Relaxed structures: amorphous Si40Ge21Te39

A learned potential made each cell by melting and quenching, and DFT then relaxed it at 0 K.

A cell of the glass, with its volume free (21 Ge, 40 Si and 39 Te atoms), relaxed in r2SCAN+rVV10:
100
Lattice="14.2311 0 0 0 14.2311 0 0 0 14.2311" pbc="T T T"
Te 0.434 11.904 0.381
Ge 3.933 12.485 0.48
Ge 10.029 3.901 0.593
Te 6.511 13.231 0.818
Si 12.234 2.892 0.926
Si 12.77 6.283 0.923
Si 3.246 5.461 1.017
Si 9.607 8.049 1.077
Si 0.066 8.062 1.081
Si 11.162 9.846 1.345
Si 1.752 3.717 1.447
Si 3.787 8.955 1.367
Ge 2.007 14.036 1.425
Si 10.564 6.009 1.655
Te 8.256 2.425 1.81
Ge 5.579 5.05 1.819
Te 12.047 0.621 1.967
Ge 13.754 4.396 1.963
Ge 2.093 7.344 2.035
Te 9.841 11.864 2.075
Ge 5.54 7.533 2.154
Ge 13.508 10.044 2.18
Te 4.623 1.366 2.465
Ge 7.754 8.457 2.565
Te 3.776 11.086 2.864
Si 6.143 12.243 3.148
Si 2.574 2.56 3.317
Ge 7.967 10.697 3.519
Si 1.204 0.718 3.693
Si 10.291 5.777 3.955
Si 13.157 1.104 4.193
Si 13.57 4.937 4.292
Ge 8.562 2.454 4.432
Si 1.996 7.627 4.412
Te 8.123 6.797 4.587
Te 0.633 9.796 4.629
Te 12.3 7.091 4.73
Te 4.56 7.622 4.737
Ge 5.615 14.089 4.757
Te 8.41 14.135 4.939
Si 10.367 3.81 5.229
Si 12.588 3.099 5.376
Si 1.248 5.574 5.422
Te 12.445 13.228 5.372
Te 2.96 3.733 5.491
Te 2.271 13.614 5.559
Te 6.606 3.452 5.937
Te 8.741 10.59 5.95
Si 0.127 13.644 6.991
Ge 5.882 8.482 7.107
Te 4.861 11.002 7.301
Si 9.839 4.527 7.427
Si 13.254 3.343 7.656
Te 0.448 5.451 7.826
Ge 7.219 12.243 7.833
Te 9.484 7.003 7.853
Te 5.588 0.502 8.015
Te 3.717 7.074 8.036
Si 8.005 3.268 8.08
Si 0.057 1.348 8.418
Te 0.086 11.5 8.406
Te 10.638 14.191 8.4
Ge 3.176 13.728 8.632
Si 11.482 4.121 9.063
Si 8.946 1.54 9.48
Te 2.262 1.938 9.459
Te 6.48 4.654 9.596
Si 11.047 6.366 9.733
Te 12.694 8.293 9.705
Te 2.285 8.677 9.758
Si 12.786 0.317 9.869
Ge 4.431 11.924 10.021
Ge 6.875 0.617 10.358
Te 6.25 8.38 10.492
Si 13.971 12.676 10.647
Si 10.456 2.788 10.774
Te 6.87 12.347 11.019
Si 4.182 9.74 11.08
Te 14.048 4.551 11.747
Si 11.991 1.332 11.759
Te 9.659 10.105 11.8
Si 10.26 6.147 11.945
Te 1.894 13.024 11.87
Si 6.946 4.016 12.023
Si 12.951 8.288 12.191
Ge 9.295 4.046 12.443
Te 5.831 1.79 12.464
Ge 12.728 12.036 12.674
Te 3.511 5.867 12.756
Si 12.389 6.136 12.87
Si 6.847 7.77 12.872
Si 9.155 7.928 12.969
Te 1.07 8.37 12.985
Te 10.735 13.739 12.975
Si 13.411 2.543 13.16
Si 11.695 9.984 13.236
Ge 4.046 10.199 13.519
Ge 5.982 5.614 13.559
Te 1.656 1.863 13.811
Te 6.631 10.038 14.043

A cell of the glass, with its volume free (21 Ge, 40 Si and 39 Te atoms), relaxed in r2SCAN+rVV10:
100
Lattice="14.2812 0 0 0 14.2812 0 0 0 14.2812" pbc="T T T"
Te 5.767 9.189 0.467
Te 5.251 13.322 0.541
Te 12.156 7.673 0.855
Si 11.902 10.149 0.911
Ge 0.811 1.714 1.103
Ge 11.352 2.461 1.33
Te 3.299 2.809 1.252
Te 6.258 4.701 1.326
Si 10.243 13.265 1.544
Te 13.604 3.826 1.575
Ge 9.557 7.91 1.648
Ge 8.748 5.489 1.69
Ge 14.191 13.391 1.675
Te 8.136 0.352 1.798
Te 13.984 10.689 2.085
Te 9.746 10.844 2.094
Ge 3.961 0.476 2.377
Te 11.794 0.36 3.027
Ge 1.914 13.429 3.22
Te 9.774 3.847 3.545
Te 5.564 11.576 3.529
Si 7.063 13.653 3.903
Te 7.129 7.757 4.012
Te 5.625 1.462 4.145
Te 2.371 9.233 4.054
Te 3.766 5.608 4.33
Te 11.766 7.673 4.32
Te 1.348 1.102 4.937
Si 2.024 11.634 4.883
Si 10.325 5.764 5.154
Te 0.877 4.609 5.444
Te 8.917 12.923 5.449
Te 13.731 11.824 5.75
Si 8.266 6.514 5.878
Si 5.48 10.777 5.949
Si 5.866 8.464 6.101
Te 7.027 4.219 6.251
Si 4.154 6.881 6.387
Si 2.261 8.242 6.395
Si 14.025 0.049 6.588
Te 11.898 1.502 6.665
Si 0.509 6.763 6.739
Si 12.579 7.381 6.678
Si 3.443 11.676 6.761
Si 13.127 3.728 6.877
Si 7.318 11.74 7.063
Si 11.458 5.363 7.173
Ge 10.713 10.897 7.271
Te 4.097 14.055 7.308
Si 7.664 8.021 7.562
Ge 2.096 10.037 7.964
Si 12.15 9.149 8.122
Si 14.046 10.591 8.092
Si 8.609 10.101 8.193
Si 6.242 13.302 8.407
Si 7.315 3.341 8.598
Ge 4.667 5.972 8.625
Te 8.027 0.889 8.652
Si 0.683 6.276 9.031
Te 0.656 14.217 8.955
Te 0.088 3.746 9.172
Si 10.673 5.732 9.376
Si 6.825 6.807 9.37
Te 4.858 3.438 9.494
Te 11.012 12.506 9.472
Si 13.489 12.245 9.646
Ge 8.382 5.022 10
Si 2.788 6.592 9.973
Si 11.548 7.923 10.05
Ge 2.692 9.015 10.09
Si 5.543 12.117 10.35
Ge 12.188 4.264 10.633
Si 8.363 10.018 10.566
Si 13.704 7.375 10.766
Si 6.591 8.511 10.922
Si 4.746 9.923 10.851
Te 11.129 1.973 11.102
Te 3.703 13.624 11.089
Si 0.817 9.184 11.586
Ge 10.279 9.13 11.752
Te 7.599 12.09 11.828
Ge 14.015 11.354 11.866
Te 2.408 5.059 11.977
Si 4.625 3.965 12.078
Si 7.967 4.133 12.24
Te 13.293 5.612 12.539
Te 0.728 1.07 12.645
Te 7.358 1.738 12.625
Ge 11.805 10.807 12.895
Si 6.726 7.59 13.024
Ge 4.591 1.709 13.097
Si 4.038 10.065 13.113
Si 6.213 5.327 13.158
Te 10.756 13.31 13.257
Ge 12.337 1.305 13.393
Ge 3.301 12.362 13.376
Ge 9.107 7.67 13.475
Te 9.934 5.011 13.586
Ge 0.859 12.802 13.641
Te 2.051 8.602 13.725

A cell of the glass, with its volume free (21 Ge, 40 Si and 39 Te atoms), relaxed in r2SCAN+rVV10:
100
Lattice="14.1775 0 0 0 14.1775 0 0 0 14.1775" pbc="T T T"
Si 5.156 1.997 0.211
Ge 11.839 1.014 0.353
Te 9.512 12.471 0.429
Ge 1.635 9.241 0.575
Te 12.903 6.953 0.768
Ge 2.113 14.004 0.791
Te 6.413 9.5 0.883
Si 4.791 11.431 1.197
Ge 2.431 11.508 1.526
Ge 11.934 4.669 1.785
Te 9.669 7.839 1.776
Ge 8.526 5.396 2.225
Te 8.546 1.735 2.308
Te 0.749 1.906 2.436
Te 5.96 6.374 2.449
Ge 4.752 1.54 2.496
Te 2.025 5.851 2.588
Te 11.783 10.629 2.605
Si 9.289 11.439 2.737
Si 8.044 9.425 2.771
Te 5.836 13.215 2.802
Ge 13.012 13.079 3.008
Ge 14.093 4.329 3.159
Si 2.831 2.111 3.785
Si 6.567 2.452 3.776
Si 2.584 11.421 3.958
Si 3.248 4.389 4.234
Ge 5.659 4.644 4.294
Te 3.773 9.235 4.618
Si 0.45 12.157 4.708
Si 4.208 12.889 4.785
Te 12.187 7.074 4.903
Si 11.66 9.554 4.943
Si 9.461 12.532 4.874
Te 11.457 14.038 5.042
Ge 7.739 9.003 5.102
Si 3.093 0.605 5.584
Te 10.127 3.644 5.736
Te 13.957 3.938 5.84
Si 9.643 10.34 5.849
Si 6.764 1.575 5.955
Te 13.781 10.233 6.123
Si 2.103 4.773 6.212
Si 5.745 9.854 6.172
Si 7.743 13.58 6.187
Si 5.828 12.189 6.338
Si 6.637 5.288 6.435
Si 10.353 6.092 6.352
Si 8.196 7.029 6.394
Te 0.802 14.099 6.352
Si 7.931 3.389 6.945
Te 1.824 7.102 7.129
Ge 4.609 1.581 7.196
Ge 3.459 3.668 7.794
Si 5.09 5.337 8.199
Te 2.855 11.157 8.212
Te 10.001 9.78 8.273
Te 9.142 13.849 8.334
Si 5.779 8.99 8.438
Si 5.073 12.427 8.513
Ge 8.029 8 8.582
Ge 3.939 7.37 8.692
Te 11.415 6.303 8.752
Si 5.254 0.453 9.265
Te 12.258 3.736 9.466
Te 8.225 3.345 9.605
Te 14.174 8.908 9.581
Si 7.496 0.85 9.895
Te 1.998 4.022 9.948
Te 12.69 12.614 9.913
Te 1.819 0.326 9.973
Si 5.842 10.798 9.967
Ge 5.855 4.533 10.31
Ge 9.061 6.532 10.41
Si 2.277 12.018 10.513
Si 0.159 11.049 10.877
Te 8.113 11.14 11.049
Si 3.489 7.269 11.111
Ge 13.533 0.691 11.187
Si 3.961 1.009 11.151
Si 3.997 3.319 11.342
Si 4.257 11.32 11.613
Si 13.833 7.826 11.836
Te 5.879 6.659 11.87
Te 10.603 0.997 12.05
Ge 11.031 4.098 11.992
Te 10.082 8.394 12.017
Ge 8.03 0.681 12.344
Te 1.567 6.302 12.546
Ge 11.889 6.556 12.476
Te 3.606 9.217 12.824
Si 7.524 12.613 13.001
Te 13.703 10.08 13.183
Si 4.018 0.251 13.339
Si 5.239 12.497 13.374
Te 13.99 13.568 13.547
Te 8.334 4.62 13.709
Te 13.051 3.349 13.774
Te 3.708 3.949 13.769
Si 7.485 2.316 14.162

A cell of the glass, with its volume free (21 Ge, 40 Si and 39 Te atoms), relaxed in r2SCAN+rVV10:
100
Lattice="14.2315 0 0 0 14.2315 0 0 0 14.2315" pbc="T T T"
Si 0.241 2.224 0.033
Si 14.162 6.206 0.011
Te 1.213 8.326 0.476
Te 12.224 10.977 0.464
Si 8.305 2.699 0.707
Si 4.829 0.873 0.784
Si 3.313 4.313 0.918
Te 11.811 6.749 0.934
Ge 0.903 4.279 1.236
Te 13.684 0.278 1.481
Ge 1.492 12.712 1.635
Te 5.895 7.59 1.662
Si 6.827 11.204 1.694
Te 10.439 2.241 1.9
Ge 13.204 8.859 1.859
Si 6.336 2.224 1.98
Ge 8.707 12.573 2.119
Si 10.601 11.111 2.433
Ge 3.606 13.831 2.39
Si 4.792 3.948 2.72
Si 7.349 9.175 2.902
Te 9.862 8.78 3.124
Te 4.839 11.607 3.112
Si 5.899 5.853 3.488
Te 1.459 10.709 3.494
Si 0.083 4.448 3.569
Te 0.552 6.939 3.704
Si 6.638 1.154 4.046
Ge 11.858 4.166 4.012
Te 8.137 4.922 4.226
Ge 13.251 9.866 4.207
Si 4.304 0.688 4.412
Te 11.839 12.048 4.422
Te 8.625 13.846 4.368
Si 3.77 2.946 4.627
Si 1.672 3.815 5.26
Te 0.929 13.844 5.33
Si 5.282 7.035 5.436
Te 6.966 8.933 5.435
Te 12.341 1.977 5.463
Si 7.3 2.864 5.538
Si 13.347 7.767 5.655
Te 3.044 8.086 5.802
Te 11.592 6.094 6.133
Si 3.339 13.709 6.142
Si 0.497 1.973 6.27
Si 5.231 3.286 6.494
Si 2.464 5.684 6.611
Te 4.799 11.7 6.565
Te 9.031 2.142 7.075
Si 4.765 5.459 7.11
Te 10.201 9.074 7.476
Te 0.802 10.443 7.647
Te 11.629 13.529 7.831
Si 13.943 8.169 7.918
Ge 3.036 0.468 8.257
Si 4.788 2.029 8.456
Ge 0.841 1.42 8.613
Ge 1.163 6.33 8.569
Ge 10.236 11.434 8.784
Te 12.447 3.456 9.007
Ge 5.1 12.12 9.114
Si 11.944 8.424 9.176
Te 6.666 0.304 9.261
Si 13.695 13.709 9.299
Ge 4.618 5.711 9.476
Te 6.677 10.164 9.713
Si 0.874 11.834 9.761
Ge 2.99 12.961 9.974
Si 4.004 3.445 10.147
Si 0.257 4.613 10.053
Te 2.904 7.573 10.065
Ge 8.31 12.208 10.193
Si 1.725 2.836 10.468
Te 6.894 6.233 10.596
Te 11.872 10.524 10.612
Te 9.454 2.202 10.878
Te 11.227 6.579 10.908
Si 11.925 2.129 11.097
Te 12.957 14.144 11.691
Si 6.455 0.934 11.814
Te 0.622 10.482 11.931
Ge 13.475 5.558 11.997
Si 5.218 2.915 12.078
Ge 2.942 13.756 12.285
Ge 8.343 11.328 12.513
Si 1.831 1.704 12.587
Si 6.162 4.974 12.638
Ge 11.448 8.72 12.929
Si 8.43 1.286 13.007
Te 4.209 10.11 13.117
Ge 5.268 13.681 13.193
Te 12.304 3.432 13.266
Te 3.927 6.071 13.423
Te 8.828 8.934 13.402
Ge 2.21 11.794 13.554
Si 6.214 11.529 13.654
Si 3.667 2.474 13.796
Te 9.63 13.407 13.934
Te 8.26 5.077 14.05

A cell of the glass, with its volume free (21 Ge, 40 Si and 39 Te atoms), relaxed in r2SCAN+rVV10:
100
Lattice="14.3131 0 0 0 14.3131 0 0 0 14.3131" pbc="T T T"
Te 7.732 9.034 0.068
Te 7.963 3.653 0.222
Si 1.727 7.999 0.347
Ge 12.258 13.323 0.482
Si 11.171 1.149 0.636
Si 10.7 11.46 0.783
Te 8.735 0.362 0.919
Si 12.404 9.805 0.976
Te 10.452 6.109 1.133
Te 1.921 14.019 1.214
Si 0.227 6.572 1.343
Si 1.982 10.052 1.335
Te 5.224 6.225 1.42
Si 12.411 7.576 1.739
Si 14.03 13.069 2.12
Te 12.591 2.636 2.2
Ge 14.22 10.662 2.322
Te 6.616 11.603 2.463
Ge 9.141 12.483 2.468
Te 5.805 1.409 2.693
Te 3.664 9.488 3.089
Te 1.78 2.335 3.42
Te 9.199 3.568 3.817
Te 0.778 6.247 3.829
Si 12.838 7.66 4.107
Ge 7.827 1.352 4.405
Si 4.132 2.173 4.403
Ge 13.22 13.772 4.354
Si 11.454 2.563 4.495
Si 14.242 9.597 4.499
Te 10.816 10.414 4.581
Ge 9.388 13.682 4.638
Te 7.173 8.259 4.828
Si 9.069 6.038 4.937
Ge 6.502 10.785 4.986
Te 4.546 4.513 5.144
Ge 2.113 8.491 5.058
Si 0.783 0.772 5.165
Si 11.373 0.437 5.541
Ge 13.152 11.526 5.514
Te 2.325 13.127 5.511
Si 11.364 6.414 5.595
Si 4.116 0.503 6.081
Si 12.217 4.236 6.093
Ge 7.863 12.416 6.183
Te 4.378 10.791 6.624
Te 0.335 4.368 6.863
Te 7.515 1.771 7.025
Ge 7.904 5.494 7.001
Si 10.592 9.957 7.074
Si 0.832 1.928 7.234
Ge 6.053 13.838 7.162
Si 6.684 7.551 7.295
Ge 5.913 4 7.365
Si 11.384 7.774 7.525
Si 12.27 11.432 7.788
Si 8.6 10.881 7.888
Te 4.277 7.056 8.04
Te 3.289 1.909 8.051
Te 11.108 3.279 8.201
Te 13.863 7.979 8.182
Si 7.094 9.344 8.741
Te 11.139 13.51 8.679
Si 9.288 4.906 8.82
Ge 2.171 13.574 8.929
Ge 4.88 10.272 9.227
Te 14.286 0.819 9.301
Ge 10.074 7.051 9.423
Si 13.355 10.14 9.418
Ge 5.65 12.789 9.426
Si 9.463 11.999 9.731
Ge 4.725 4.995 9.77
Te 1.305 10.989 10.265
Si 8.548 8.624 10.453
Te 8.028 3.576 10.588
Te 2.051 5.045 10.608
Te 7.863 13.681 10.827
Te 3.991 14.161 11.082
Te 11.929 6.851 11.3
Si 12.006 9.514 11.297
Si 9.851 10.367 11.336
Ge 6.104 6.139 11.718
Te 4.443 8.241 12.081
Te 13.157 13.563 12.343
Si 8.029 7.462 12.403
Te 0.605 7.972 12.424
Te 4.327 11.635 12.474
Si 9.516 3.971 12.584
Si 0.375 11.609 12.566
Te 11.405 2.28 12.664
Si 9.99 6.241 12.942
Si 2.58 4.874 13.041
Si 13.35 9.809 13.146
Ge 7.32 12.823 13.411
Te 4.14 2.928 13.529
Si 9.054 11.012 13.451
Si 5.849 4.777 13.741
Si 3.578 6.849 13.968
Ge 2.245 11.843 14.082
Te 0.397 4.428 14.311

A cell of the glass, with its volume free (21 Ge, 40 Si and 39 Te atoms), relaxed in r2SCAN+rVV10:
100
Lattice="14.0841 0 0 0 14.0841 0 0 0 14.0841" pbc="T T T"
Si 4.131 10.633 0.065
Si 0.367 0.707 0.298
Te 10.427 13.067 0.434
Ge 13.575 9.275 0.629
Ge 10.857 9.526 0.744
Si 1.547 2.712 0.798
Te 5.278 0.634 0.956
Si 1.415 12.744 0.954
Si 3.772 12.653 1.246
Ge 12.365 0.531 1.55
Ge 8.962 3.305 1.467
Ge 3.414 8.84 1.458
Te 12.529 4.931 1.685
Te 7.753 9.91 1.782
Si 3.566 2.254 1.922
Ge 7.141 7.315 1.864
Te 4.939 4.388 2.016
Ge 11.259 2.692 2.162
Si 1.195 8.467 2.258
Si 0.613 4.061 2.576
Ge 5.025 7.849 3.039
Si 0.735 12.221 3.172
Ge 1.602 6.199 3.307
Te 8.876 6.311 3.466
Te 11.399 9.485 3.548
Te 7.494 2.496 3.594
Te 4.536 12.175 3.613
Si 12.842 13.375 3.638
Si 3.954 5.878 3.815
Te 8.903 13.013 3.812
Ge 2.781 1.657 4.127
Te 1.059 9.967 4.322
Si 11.131 11.891 4.381
Si 11.304 2.311 4.522
Ge 2.399 13.373 4.465
Si 0.714 2.783 4.617
Ge 8.874 8.715 4.662
Si 9.264 1.239 4.801
Si 13.18 1.113 5.157
Te 5.688 9.232 5.165
Te 0.512 6.523 5.676
Te 11.159 4.448 5.839
Te 4.604 2.125 5.88
Si 4.622 5.731 6.076
Te 7.039 4.919 6.396
Si 1.151 4.205 6.494
Si 10.974 11.425 6.701
Te 9.88 7.568 7.046
Si 4.622 7.883 6.989
Te 8.433 11.309 6.99
Te 2.708 12.725 7.011
Si 3.442 4.046 7.094
Te 8.936 1.184 7.318
Te 12.08 9.29 7.409
Si 13.15 0.639 7.473
Si 10.358 3.228 7.925
Te 2.596 8.904 8.148
Ge 11.689 13 8.365
Ge 8.332 9.175 8.481
Si 0.965 13.779 8.491
Ge 0.143 3.95 8.711
Ge 6.292 7.892 8.683
Si 12.405 2.444 8.811
Si 7.102 5.592 8.833
Te 5.5 1.776 9.163
Te 5.694 11.848 9.242
Si 3.974 3.795 9.411
Te 13.872 11.627 9.448
Te 13.589 6.315 9.597
Te 9.376 4.721 9.725
Ge 2.298 6.729 9.724
Ge 3.193 11.727 10.237
Si 1.878 3.183 10.282
Si 1.582 0.891 10.458
Te 9.488 13.542 10.468
Ge 5.446 5.349 10.601
Si 5.171 7.798 10.799
Si 8.574 9.614 10.832
Si 7.666 11.761 10.783
Te 11.93 1.986 11.297
Te 10.936 9.826 11.625
Si 2.945 8.124 11.652
Te 5.542 1.517 11.894
Si 13.424 12.383 11.903
Si 13.95 0.586 12.027
Te 3.294 13.891 11.98
Si 11.071 12.306 12.069
Ge 6.977 8.434 12.209
Ge 12.923 5.473 12.313
Si 2.739 10.397 12.268
Te 13.998 7.888 12.551
Te 1.544 4.19 12.674
Te 6.826 4.499 12.771
Te 7.208 12.391 13.15
Si 0.713 11.096 13.441
Si 7.783 6.699 13.649
Te 8.932 1.433 13.773
Te 3.639 6.886 13.801
Si 6.357 10.121 13.778
Te 10.288 6.821 13.874
